Relaxed point defects in LiCdBO3 (P-6)

Each is one defect in a periodic cell, named by the atoms that it adds and removes. Nearby atoms may have rearranged, and its site needn't be the most stable one. Unless it was free, the lattice is the bulk crystal's, which may come from another functional.

One interstitial H atom (B18Cd18HLi18O54, charge +1), loosely relaxed in r2SCAN:
109
Lattice="8.3118 0 -6.5089 -4.1559 7.1983 -6.5089 4.1559 7.1983 6.5089" pbc="T T T"
B 4.156 7.212 -11.396
Cd 5.245 4.859 -9.764
Cd 1.562 7.395 -9.766
Cd 5.617 9.314 -9.748
Li 7.049 2.765 -8.144
O 4.052 3.769 -8.134
Li 2.381 4.729 -8.143
O 5.328 6.437 -8.128
O 2.933 6.559 -8.124
Li -1.125 6.891 -8.144
Li 7.172 6.927 -8.149
B 4.164 7.186 -8.124
O 4.233 8.566 -8.125
O 7.171 8.855 -8.126
O 1.238 8.964 -8.137
Li 2.905 9.94 -8.13
Li 6.532 11.95 -8.081
O 7.34 3.933 -6.507
O 1.296 4.34 -6.537
Cd 5.248 4.831 -6.516
B 8.289 4.899 -6.51
O -0.277 6.156 -6.503
O 8.106 6.237 -6.503
Cd 1.574 7.379 -6.503
Cd 5.627 9.356 -6.495
O 3.118 11.063 -6.512
O 5.463 11.568 -6.485
O 8.392 1.398 -4.906
O 5.382 1.786 -4.884
B 4.144 2.391 -4.889
Li 7.058 2.751 -4.88
O 4.055 3.77 -4.882
Li 2.375 4.721 -4.94
O 5.327 6.43 -4.908
O -2.994 6.466 -4.874
Li -1.127 6.89 -4.865
Li 7.166 6.928 -4.865
B 4.165 7.182 -4.875
O 4.23 8.561 -4.875
O -1.141 8.839 -4.867
O 7.161 8.85 -4.868
O 1.243 8.971 -4.904
B 0.018 9.593 -4.877
B 8.288 9.637 -4.855
Li 2.912 9.946 -4.889
O 8.198 11.008 -4.886
Li 6.531 11.952 -4.875
O 7.082 13.787 -4.891
O 2.933 6.552 -4.838
Cd 1.453 2.097 -3.294
O 7.273 3.86 -3.257
O 1.286 4.317 -3.334
B -0.017 4.792 -3.273
Cd 5.31 4.835 -3.287
O 8.03 6.141 -3.259
Cd 1.567 7.42 -3.252
O 3.138 11.067 -3.265
O 5.481 11.561 -3.254
B 4.168 11.995 -3.263
O 3.877 13.35 -3.264
O -1.068 3.894 -3.244
O 9.615 4.339 -3.183
B 8.303 4.783 -3.23
O -0.258 6.155 -3.236
Cd 9.841 7.424 -3.249
Cd 5.603 9.343 -3.246
Cd 1.178 12.053 -3.227
Li 2.514 4.716 -1.991
O 3.008 1.635 -1.655
O 11.228 6.587 -1.669
O 1.239 9.046 -1.688
B -0.011 9.642 -1.652
O 0.066 1.399 -1.63
B 4.168 2.387 -1.646
O 4.084 3.764 -1.646
O 5.273 6.416 -1.642
Li 7.142 6.891 -1.63
B 4.114 7.161 -1.605
O 4.175 8.54 -1.62
O 7.146 8.823 -1.638
O 9.534 8.988 -1.603
B 8.293 9.591 -1.622
Li 2.92 9.982 -1.646
O -0.105 11.014 -1.64
O 1.157 13.671 -1.608
O 2.875 6.522 -1.546
Cd 1.522 1.988 -0.009
O 1.347 4.394 -0.013
Cd 5.295 4.826 0
B 8.301 4.795 0.004
H 2.005 5.123 -0.019
O 8.013 6.151 -0.009
Cd 9.849 7.392 0
Cd 1.578 7.628 -0.007
Cd 5.605 9.332 -0.014
O 3.099 11.08 -0.004
B 4.143 11.993 -0.008
Cd 1.111 12.062 0.009
O 4.095 3.772 1.648
O 5.271 6.43 1.636
O 2.866 6.536 1.559
Li 7.152 6.891 1.617
B 4.106 7.168 1.601
O 4.168 8.548 1.604
O 7.151 8.823 1.604
Li 2.907 9.992 1.646
O 1.23 9.047 1.69
Li 2.53 4.731 1.988
B 4.145 7.212 4.871

One interstitial H atom (B18Cd18HLi18O54, charge -1), loosely relaxed in r2SCAN:
109
Lattice="8.3118 0 -6.5089 -4.1559 7.1983 -6.5089 4.1559 7.1983 6.5089" pbc="T T T"
H 4.159 7.203 -13.007
B 4.156 7.197 -11.62
Cd 5.228 4.891 -9.766
Cd 1.623 7.424 -9.767
Cd 5.626 9.279 -9.755
Li 7.065 2.757 -8.142
O 4.058 3.775 -8.14
Li 2.388 4.738 -8.128
O 5.319 6.452 -8.071
O 2.932 6.562 -8.073
Li -1.143 6.9 -8.14
Li 7.171 6.894 -8.127
B 4.157 7.197 -8.078
O 4.219 8.576 -8.069
O 7.172 8.822 -8.139
O 1.242 8.995 -8.144
Li 2.912 9.959 -8.127
Li 6.549 11.935 -8.139
O 7.274 3.893 -6.498
O 1.326 4.353 -6.504
B 0.011 4.793 -6.505
Cd 5.265 4.83 -6.492
O -0.261 6.151 -6.498
O 8.037 6.166 -6.503
Cd 1.552 7.423 -6.495
Cd 5.655 9.338 -6.497
O 3.111 11.072 -6.503
O 5.46 11.547 -6.497
B 4.148 11.992 -6.504
O 5.386 1.8 -4.902
B 4.151 2.4 -4.883
Li 7.072 2.75 -4.871
O 4.052 3.779 -4.876
Li 2.38 4.733 -4.869
O 5.317 6.444 -4.861
O 2.926 6.571 -4.864
Li -1.152 6.896 -4.872
Li 7.181 6.89 -4.868
B 4.158 7.197 -4.863
O 4.23 8.577 -4.862
O -1.132 8.832 -4.9
O 7.169 8.815 -4.875
O 1.249 8.998 -4.878
B 0.005 9.601 -4.884
B 8.315 9.59 -4.883
Li 2.911 9.969 -4.869
O 8.217 10.959 -4.899
Li 6.551 11.946 -4.872
O 8.393 1.403 -4.818
O -2.98 6.426 -4.822
O 7.054 13.765 -4.824
O -1.068 3.9 -3.253
O 1.3 4.33 -3.259
O 9.626 4.322 -3.251
Cd 5.268 4.838 -3.254
O 8.07 6.158 -3.257
Cd 1.557 7.415 -3.254
Cd 9.931 7.416 -3.251
Cd 5.646 9.339 -3.252
O 3.103 11.106 -3.259
O 3.914 13.372 -3.252
Cd 1.459 2.088 -3.248
O 7.272 3.891 -3.237
B -0.008 4.789 -3.25
B 8.325 4.795 -3.248
O -0.263 6.154 -3.237
O 5.464 11.546 -3.238
B 4.155 12.009 -3.25
Cd 1.081 12.088 -3.249
O 0.078 1.404 -1.683
O 11.217 6.561 -1.679
O 1.179 13.627 -1.68
O 3.014 1.633 -1.601
B 4.154 2.398 -1.62
O 4.069 3.778 -1.623
Li 2.382 4.723 -1.634
O 5.32 6.451 -1.641
O 2.929 6.564 -1.643
Li 7.187 6.897 -1.634
B 4.157 7.198 -1.643
O 4.222 8.578 -1.644
O 7.164 8.83 -1.622
O 1.24 8.985 -1.624
O 9.547 8.992 -1.603
B 0.001 9.599 -1.619
B 8.315 9.596 -1.62
Li 2.902 9.972 -1.635
O -0.09 10.969 -1.6
Cd 1.427 2.135 0.002
O 1.314 4.365 -0.002
B 0.002 4.808 0.005
Cd 5.274 4.848 -0.004
O 8.031 6.151 -0.003
Cd 1.563 7.405 -0.007
Cd 9.904 7.364 0.005
Cd 5.634 9.34 -0.007
O 3.129 11.075 -0.004
Cd 1.139 12.092 0.006
O 4.074 3.781 1.635
Li 2.386 4.721 1.633
O 5.326 6.463 1.578
O 2.936 6.553 1.578
Li 7.187 6.902 1.632
B 4.157 7.198 1.585
O 4.21 8.578 1.576
O 7.157 8.834 1.635
O 1.24 8.977 1.633
Li 2.898 9.969 1.631
B 4.158 7.199 5.086

One interstitial H atom (B18Cd18HLi18O54, atomic moments summing to 0.7 μB), relaxed in r2SCAN:
109
Lattice="8.3118 0 -6.5089 -4.1559 7.1983 -6.5089 4.1559 7.1983 6.5089" pbc="T T T"
H 4.158 7.197 -12.998
B 4.157 7.197 -11.414
Cd 5.256 4.833 -9.744
Cd 1.56 7.428 -9.746
Cd 5.656 9.332 -9.745
Li 7.063 2.763 -8.139
O 4.063 3.771 -8.126
Li 2.391 4.738 -8.13
O 5.315 6.442 -8.117
O 2.925 6.573 -8.119
Li -1.136 6.898 -8.138
Li 7.17 6.898 -8.129
B 4.157 7.198 -8.12
O 4.233 8.577 -8.12
O 7.172 8.83 -8.126
O 1.236 8.992 -8.128
Li 2.91 9.956 -8.13
Li 6.544 11.932 -8.138
O 7.276 3.883 -6.504
O 1.321 4.358 -6.502
B 0.008 4.797 -6.504
Cd 5.267 4.837 -6.5
B 8.311 4.804 -6.504
O -0.273 6.154 -6.503
O 8.034 6.161 -6.502
Cd 1.558 7.416 -6.501
Cd 5.646 9.339 -6.501
O 3.116 11.073 -6.503
O 5.469 11.555 -6.503
B 4.153 11.991 -6.504
O 5.399 1.788 -4.889
B 4.161 2.395 -4.884
Li 7.063 2.765 -4.87
O 4.067 3.772 -4.876
Li 2.393 4.737 -4.875
O 5.315 6.443 -4.874
O 2.925 6.573 -4.875
Li -1.135 6.897 -4.869
Li 7.171 6.9 -4.875
B 4.157 7.197 -4.876
O 4.233 8.577 -4.876
O -1.149 8.827 -4.887
O 7.169 8.832 -4.876
O 1.236 8.988 -4.879
B -0.004 9.595 -4.884
B 8.314 9.602 -4.884
Li 2.908 9.955 -4.876
O 8.221 10.978 -4.886
Li 6.543 11.931 -4.87
O 8.395 1.394 -4.832
O -2.988 6.429 -4.83
O 7.064 13.769 -4.832
Cd 1.5 2.137 -3.267
O -1.043 3.886 -3.253
O 1.313 4.353 -3.253
O 9.626 4.35 -3.251
O 8.043 6.156 -3.252
Cd 1.56 7.418 -3.251
Cd 9.869 7.427 -3.267
Cd 5.647 9.337 -3.25
O 3.117 11.083 -3.254
Cd 1.104 12.029 -3.266
O 3.89 13.356 -3.251
O 7.27 3.885 -3.244
B 0 4.798 -3.25
Cd 5.265 4.837 -3.249
B 8.314 4.797 -3.249
O -0.268 6.158 -3.243
O 5.47 11.55 -3.244
B 4.158 11.997 -3.25
O 0.085 1.392 -1.669
O 11.222 6.573 -1.668
O 1.166 13.627 -1.668
O 3.008 1.631 -1.617
B 4.152 2.4 -1.62
O 4.06 3.776 -1.623
Li 2.389 4.739 -1.629
O 5.315 6.442 -1.627
O 2.925 6.573 -1.629
Li 7.171 6.895 -1.628
B 4.157 7.197 -1.629
O 4.233 8.577 -1.63
O 7.169 8.825 -1.623
O 1.243 8.993 -1.626
O 9.552 8.986 -1.62
B 0.004 9.6 -1.62
B 8.314 9.593 -1.62
Li 2.912 9.958 -1.629
O -0.09 10.976 -1.617
Cd 1.482 2.156 0.003
O 1.314 4.367 0.002
Cd 5.267 4.838 -0.002
O 8.03 6.15 0.002
Cd 1.559 7.416 -0.004
Cd 9.861 7.401 0.002
Cd 5.645 9.338 -0.003
O 3.128 11.075 0.001
Cd 1.129 12.035 0.004
O 4.058 3.773 1.624
Li 2.388 4.74 1.632
O 5.314 6.441 1.619
O 2.924 6.574 1.617
Li 7.17 6.894 1.632
B 4.157 7.197 1.619
O 4.234 8.577 1.617
O 7.173 8.824 1.623
O 1.241 8.996 1.621
Li 2.914 9.959 1.63
B 4.158 7.197 4.904
